Relaxed structures from a DFT study of gaseous CuCl(vtms); name: chloro(vinyltrimethylsilane)copper

They can include metastable forms and fragments. An ion may have rearranged or come apart. Learned potentials proposed many of the starting structures.

The cation of CuCl(vtms) (5 C, 1 Cl, 1 Cu, 12 H and 1 Si atoms, charge +1, doublet), relaxed in ωB97X-D3(BJ):
20
pbc="F F F"
Cu 0.752 1.197 -1.47
Cl 0.828 2.149 -3.306
C -1.433 0.315 -1.932
C -1.146 0.726 -0.658
Si -0.063 -0.229 0.569
C 1.735 0.508 0.334
C -0.56 0.176 2.298
C 0.02 -2.018 0.108
H -1.079 -0.648 -2.322
H -2.065 0.906 -2.605
H -1.587 1.683 -0.342
H 2.403 0.287 -0.528
H 2.192 -0.139 1.103
H 1.898 1.54 0.686
H -1.581 -0.188 2.494
H -0.543 1.261 2.484
H 0.115 -0.308 3.022
H 0.393 -2.178 -0.916
H 0.694 -2.556 0.793
H -0.976 -2.484 0.187

The anion of CuCl(vtms) (5 C, 1 Cl, 1 Cu, 12 H and 1 Si atoms, charge -1, doublet), relaxed in ωB97X-D3(BJ):
20
pbc="F F F"
Cu -1.446 -2.082 0.584
Cl -3.519 -2.134 -0.067
C 0.49 -2.214 1.077
C 0.12 -0.81 1.262
Si 0.177 0.471 -0.031
C -1.214 1.721 0.203
C 0.03 -0.285 -1.752
C 1.79 1.479 -0.048
H 0.728 -2.814 1.967
H 1.107 -2.483 0.206
H -0.128 -0.491 2.285
H -1.151 2.547 -0.526
H -2.188 1.219 0.089
H -1.175 2.157 1.216
H 0.821 -1.034 -1.923
H 0.12 0.491 -2.531
H -0.942 -0.79 -1.872
H 1.792 2.237 -0.853
H 1.932 2 0.914
H 2.658 0.815 -0.199
